Relaxed point defects in Ga2ZnSnN4 (Pmn21)

Each is one defect in a periodic cell, named by the atoms that it adds and removes. Nearby atoms may have rearranged, and its site needn't be the most stable one. Unless it was free, the lattice is the bulk crystal's, which may come from another functional.

One N vacancy (Ga16N31Sn8Zn8, charge +1), loosely relaxed in r2SCAN:
63
Lattice="6.5281 5.6907 -5.3284 6.5281 -5.6907 -5.3284 -6.5281 5.6907 -5.3284" pbc="T T T"
N 6.529 4.675 -13.927
Ga 4.897 3.764 -13.302
Ga 8.16 3.764 -13.302
N 1.643 3.726 -11.361
N 4.926 3.775 -11.358
N 8.132 3.776 -11.359
N 1.65 9.419 -11.383
N 6.529 1.016 -11.276
N 3.231 6.669 -11.252
N 3.291 1.012 -11.232
N 9.767 1.013 -11.232
Ga 1.647 1.921 -10.66
Ga 4.926 1.966 -10.654
Ga 8.131 1.966 -10.654
Sn 6.528 4.973 -10.719
Sn 0.001 4.741 -10.649
Zn 3.276 4.685 -10.647
Ga 1.611 7.621 -10.65
N -1.63 1.944 -8.687
N 1.631 1.944 -8.687
N 4.914 1.963 -8.708
N 8.143 1.963 -8.708
N -1.622 7.653 -8.703
N 1.623 7.653 -8.703
N 3.269 -1.032 -8.609
N 6.529 -1.012 -8.57
N 9.788 -1.032 -8.608
N 0 4.674 -8.573
N 3.255 4.659 -8.596
N 6.529 4.71 -8.61
Zn 0.001 0.942 -8.215
Ga 4.9 -1.925 -7.978
Ga 8.158 -1.925 -7.978
Sn 3.291 0.932 -8.007
Sn 9.767 0.932 -8.006
Zn 6.529 0.981 -7.993
Ga -1.627 3.758 -7.992
Ga 1.628 3.758 -7.992
Ga 4.915 3.775 -8.017
Ga 8.143 3.775 -8.017
Sn -3.237 6.615 -7.975
Sn 3.238 6.615 -7.975
Zn 0 6.665 -7.994
N 4.879 3.728 -6.056
N 4.887 -1.965 -6.033
N -1.618 3.701 -6.035
N 1.619 3.701 -6.036
N 6.529 -4.671 -5.919
N 3.299 0.979 -5.925
N 6.529 1.01 -5.944
Sn 6.529 4.73 -5.359
Ga 4.882 -3.769 -5.332
Zn 3.254 -1.006 -5.318
Ga 4.918 1.931 -5.321
Ga -1.796 1.968 -5.262
Ga 1.797 1.967 -5.262
Zn -3.269 4.714 -5.327
Zn 3.27 4.715 -5.326
Sn 0.001 4.756 -5.311
N -1.63 1.943 -3.359
N 1.631 1.943 -3.359
N 3.274 -1.032 -3.268
Zn 0 0.962 -2.639

One N vacancy (Ga16N31Sn8Zn8, charge -1), loosely relaxed in r2SCAN:
63
Lattice="6.5281 5.6907 -5.3284 6.5281 -5.6907 -5.3284 -6.5281 5.6907 -5.3284" pbc="T T T"
N 6.528 4.675 -13.915
Ga 4.893 3.767 -13.32
Ga 8.162 3.767 -13.321
Sn 3.282 6.648 -13.322
N 1.635 3.729 -11.423
N 4.883 3.736 -11.37
N 8.172 3.735 -11.371
N 1.643 9.432 -11.374
N 6.527 1.034 -11.266
N 3.258 1.003 -11.245
N 9.795 1.002 -11.246
N 3.257 6.682 -11.247
Ga 4.88 1.928 -10.655
Ga 8.175 1.927 -10.656
Ga 1.626 1.959 -10.67
Zn 3.22 4.692 -10.664
Sn 6.527 4.74 -10.656
Ga 1.611 7.606 -10.688
Sn -0.007 4.774 -10.564
N -1.605 1.986 -8.712
N 1.605 1.989 -8.708
N 4.888 1.962 -8.714
N 8.167 1.962 -8.714
N -1.613 7.635 -8.718
N 1.612 7.634 -8.719
N 3.245 -1.012 -8.609
N 6.528 -1.006 -8.636
N 9.808 -1.012 -8.605
N 3.202 4.651 -8.596
N 6.528 4.678 -8.58
Ga 4.906 -1.922 -8.015
Ga 8.147 -1.921 -8.011
Zn -0.001 0.977 -8.004
Sn 3.245 0.956 -7.993
Zn 6.528 0.962 -8.032
Ga 4.876 3.76 -7.991
Ga 8.18 3.76 -7.991
Sn -3.257 6.618 -7.99
Sn 3.255 6.617 -7.991
Zn -0.001 6.735 -7.954
Ga -1.512 3.788 -7.926
Ga 1.513 3.787 -7.921
N 4.887 -1.965 -6.101
N 6.527 1.062 -6.032
N -1.677 3.703 -5.972
N 1.677 3.701 -5.968
N 4.884 3.741 -6.045
N 6.528 -4.673 -5.934
N 0 1.009 -5.947
N 3.27 0.992 -5.918
Ga 4.916 1.915 -5.359
Sn 0 4.732 -5.381
Ga 4.9 -3.733 -5.344
Zn 3.307 -1 -5.337
Ga -1.643 1.893 -5.311
Ga 1.642 1.891 -5.308
Zn -3.277 4.718 -5.319
Zn 3.277 4.719 -5.314
Sn 6.528 4.748 -5.338
N -1.63 1.933 -3.372
N 1.628 1.934 -3.368
N 3.323 -1.039 -3.27
Zn -0.002 0.977 -2.649

One N vacancy (Ga16N31Sn8Zn8, atomic moments summing to 0.7 μB), loosely relaxed in r2SCAN:
63
Lattice="6.5281 5.6907 -5.3284 6.5281 -5.6907 -5.3284 -6.5281 5.6907 -5.3284" pbc="T T T"
N 6.528 4.681 -13.915
Ga 4.891 3.775 -13.321
Ga 8.164 3.775 -13.323
Sn 3.268 6.634 -13.322
N 1.62 3.739 -11.384
N 4.885 3.731 -11.372
N 8.167 3.73 -11.374
N 1.641 9.42 -11.374
N 6.527 1.024 -11.276
N 3.259 1.003 -11.247
N 9.795 0.999 -11.247
N 3.264 6.69 -11.249
Ga 1.627 1.944 -10.671
Ga 4.881 1.926 -10.653
Ga 8.174 1.926 -10.655
Zn 3.239 4.7 -10.673
Sn 6.526 4.744 -10.662
Ga 1.622 7.603 -10.676
Sn -0.015 4.749 -10.519
N -1.615 1.966 -8.716
N 1.615 1.971 -8.712
N 4.9 1.954 -8.709
N 8.155 1.954 -8.71
N -1.626 7.64 -8.713
N 1.627 7.641 -8.715
N 3.257 -1.019 -8.613
N 6.527 -1.002 -8.62
N 9.796 -1.02 -8.605
N 3.245 4.663 -8.611
N 6.528 4.684 -8.585
Ga 4.911 -1.918 -7.998
Ga 8.14 -1.917 -7.99
Sn 3.259 0.944 -7.994
Zn 0.001 0.976 -7.999
Zn 6.527 0.959 -7.993
Ga -1.63 3.751 -7.966
Ga 1.627 3.756 -7.952
Ga 4.897 3.756 -7.99
Ga 8.159 3.755 -7.992
Sn 3.269 6.626 -7.993
Zn 0.002 6.817 -7.944
N 4.894 -1.96 -6.068
N 6.528 1.02 -5.968
N -1.653 3.723 -6.027
N 1.66 3.718 -6.012
N 4.889 3.73 -6.044
N 6.528 -4.675 -5.943
N 0.001 1.014 -5.948
N 3.264 0.998 -5.92
Sn 0.003 4.74 -5.358
Ga 4.899 -3.751 -5.347
Zn 3.285 -0.992 -5.348
Ga -1.635 1.906 -5.325
Ga 1.637 1.903 -5.318
Ga 4.906 1.912 -5.346
Zn -3.276 4.715 -5.328
Zn 3.279 4.714 -5.321
Sn 6.529 4.748 -5.337
N -1.625 1.951 -3.381
N 1.623 1.952 -3.374
N 3.282 -1.027 -3.286
Sn 3.259 0.937 -2.664
Zn -0.002 0.979 -2.662

One N vacancy (Ga16N31Sn8Zn8, charge +2, atomic moments summing to 0.6 μB), loosely relaxed in r2SCAN:
63
Lattice="6.5281 5.6907 -5.3284 6.5281 -5.6907 -5.3284 -6.5281 5.6907 -5.3284" pbc="T T T"
N 6.53 4.67 -13.919
Ga 4.893 3.757 -13.319
Ga 8.167 3.758 -13.318
N 1.642 3.724 -11.358
N 4.893 3.748 -11.37
N 8.168 3.748 -11.37
N 1.648 9.413 -11.376
N 6.53 1.014 -11.274
N 3.224 6.662 -11.253
N 3.282 1.006 -11.233
N 9.78 1.006 -11.233
Ga 1.647 1.923 -10.665
Sn 6.53 4.776 -10.667
Ga 4.916 1.929 -10.645
Ga 8.146 1.929 -10.646
Sn 0.002 4.736 -10.645
Zn 3.262 4.683 -10.639
Ga 1.591 7.611 -10.65
N -1.632 1.945 -8.69
N 1.635 1.945 -8.69
N 4.914 1.958 -8.705
N 8.148 1.958 -8.706
N -1.618 7.646 -8.704
N 1.623 7.646 -8.704
N 3.272 -1.033 -8.607
N 6.53 -1.014 -8.569
N 9.789 -1.034 -8.608
N 0.002 4.675 -8.571
N 3.256 4.656 -8.596
N 6.531 4.691 -8.587
Zn 0.002 0.941 -8.295
Ga 4.904 -1.917 -7.968
Ga 8.157 -1.917 -7.968
Sn 3.289 0.928 -8.007
Sn 9.772 0.927 -8.007
Zn 6.531 0.977 -7.994
Ga -1.622 3.759 -7.998
Ga 1.626 3.758 -7.998
Ga 4.892 3.761 -8.002
Ga 8.168 3.761 -8.002
Sn -3.228 6.606 -7.97
Sn 3.233 6.607 -7.971
Zn 0.003 6.661 -7.99
N 4.891 -1.967 -6.03
N 6.531 0.997 -5.951
N -1.624 3.721 -6.042
N 1.628 3.721 -6.043
N 4.885 3.722 -6.048
N 6.53 -4.674 -5.93
N 3.309 0.971 -5.924
Sn 6.53 4.73 -5.362
Ga 4.885 -3.768 -5.337
Zn 3.272 -1.008 -5.31
Ga 4.943 1.92 -5.321
Zn -3.286 4.73 -5.32
Zn 3.29 4.729 -5.321
Sn 0.003 4.757 -5.304
Ga -1.926 2.06 -5.223
Ga 1.931 2.06 -5.223
N -1.636 1.947 -3.36
N 1.641 1.947 -3.361
N 3.276 -1.035 -3.268
Zn 0.003 0.972 -2.658

One N vacancy (Ga16N31Sn8Zn8, charge +2, atomic moments summing to 0.6 μB), loosely relaxed in HSE06:
63
Lattice="6.5281 5.6907 -5.3284 6.5281 -5.6907 -5.3284 -6.5281 5.6907 -5.3284" pbc="T T T"
N 6.531 4.659 -13.93
Ga 4.891 3.757 -13.321
Ga 8.17 3.757 -13.321
N 1.634 3.725 -11.356
N 4.901 3.736 -11.373
N 8.16 3.736 -11.373
N 1.643 9.405 -11.374
N 6.53 0.999 -11.26
N 3.234 6.683 -11.258
N 3.278 1.015 -11.239
N 9.783 1.015 -11.239
Ga 1.646 1.925 -10.671
Sn 6.531 4.735 -10.655
Ga 1.587 7.605 -10.651
Ga 4.914 1.919 -10.646
Ga 8.147 1.919 -10.645
Sn 0.002 4.73 -10.643
Zn 3.266 4.689 -10.643
N -1.64 1.946 -8.695
N 1.645 1.946 -8.694
N 4.901 1.959 -8.706
N 8.16 1.959 -8.706
N -1.633 7.647 -8.706
N 1.638 7.647 -8.706
N 3.273 -1.024 -8.596
N 6.531 -1.023 -8.572
N 9.788 -1.023 -8.596
N 0.002 4.666 -8.575
N 3.259 4.667 -8.588
N 6.531 4.678 -8.59
Zn 0.002 0.938 -8.321
Ga 4.903 -1.913 -7.963
Ga 8.159 -1.913 -7.963
Sn 3.285 0.932 -8.004
Sn 9.776 0.932 -8.004
Zn 6.531 0.978 -7.993
Ga -1.624 3.757 -8.004
Ga 1.63 3.757 -8.004
Ga 4.888 3.758 -7.998
Ga 8.173 3.758 -7.998
Sn -3.234 6.61 -7.965
Sn 3.239 6.61 -7.965
Zn 0.002 6.663 -7.99
N 4.898 -1.965 -6.028
N -1.609 3.724 -6.048
N 1.613 3.724 -6.048
N 4.889 3.715 -6.045
N 6.531 -4.685 -5.924
N 3.298 0.992 -5.93
N 6.53 0.986 -5.937
Sn 6.53 4.721 -5.367
Ga 4.887 -3.765 -5.343
Zn 3.267 -1.001 -5.315
Ga 4.946 1.914 -5.322
Zn -3.285 4.736 -5.323
Sn 0.002 4.749 -5.296
Zn 3.29 4.736 -5.323
Ga -1.941 2.086 -5.216
Ga 1.946 2.087 -5.216
N -1.647 1.953 -3.365
N 1.651 1.953 -3.365
N 3.275 -1.024 -3.259
Zn 0.003 0.97 -2.667

One N vacancy (Ga16N31Sn8Zn8, charge +1), relaxed in HSE06:
63
Lattice="6.5281 5.6907 -5.3284 6.5281 -5.6907 -5.3284 -6.5281 5.6907 -5.3284" pbc="T T T"
N 6.529 4.662 -13.94
Ga 4.896 3.766 -13.301
Ga 8.162 3.767 -13.301
N 1.631 3.724 -11.358
N 4.935 3.769 -11.359
N 8.123 3.769 -11.36
N 1.642 9.412 -11.386
N 6.529 1.002 -11.263
N 3.237 6.686 -11.257
N 3.29 1.018 -11.236
N 9.767 1.018 -11.236
Ga 1.646 1.92 -10.664
Ga 4.928 1.963 -10.654
Ga 8.129 1.963 -10.654
Zn 3.276 4.688 -10.651
Sn 6.529 4.964 -10.72
Ga 1.606 7.617 -10.651
Sn 0.001 4.737 -10.647
N -1.64 1.944 -8.691
N 1.641 1.944 -8.691
N 4.9 1.964 -8.708
N 8.157 1.964 -8.708
N -1.635 7.656 -8.704
N 1.636 7.657 -8.705
N 3.271 -1.022 -8.596
N 6.529 -1.022 -8.575
N 9.787 -1.022 -8.596
N 0.001 4.667 -8.577
N 3.252 4.672 -8.587
N 6.528 4.697 -8.617
Zn 0.001 0.938 -8.231
Ga 4.899 -1.921 -7.972
Ga 8.159 -1.921 -7.972
Sn 3.289 0.935 -8.002
Sn 9.768 0.934 -8.003
Zn 6.529 0.983 -7.994
Ga -1.628 3.756 -7.996
Ga 1.63 3.756 -7.996
Ga 4.909 3.775 -8.019
Ga 8.148 3.776 -8.019
Sn -3.239 6.62 -7.967
Sn 3.241 6.62 -7.968
Zn 0.001 6.669 -7.994
N 4.887 3.721 -6.058
N 4.898 -1.967 -6.029
N -1.604 3.699 -6.039
N 1.605 3.699 -6.039
N 6.529 -4.683 -5.914
N 3.292 0.995 -5.928
N 6.529 0.998 -5.932
Sn 6.529 4.722 -5.364
Ga 4.882 -3.771 -5.336
Zn 3.253 -1.003 -5.323
Ga 4.923 1.926 -5.323
Ga -1.806 1.983 -5.256
Ga 1.807 1.983 -5.257
Zn -3.27 4.714 -5.328
Zn 3.271 4.715 -5.327
Sn 0.001 4.75 -5.304
N -1.641 1.949 -3.362
N 1.643 1.95 -3.362
N 3.277 -1.019 -3.259
Zn 0.001 0.96 -2.65
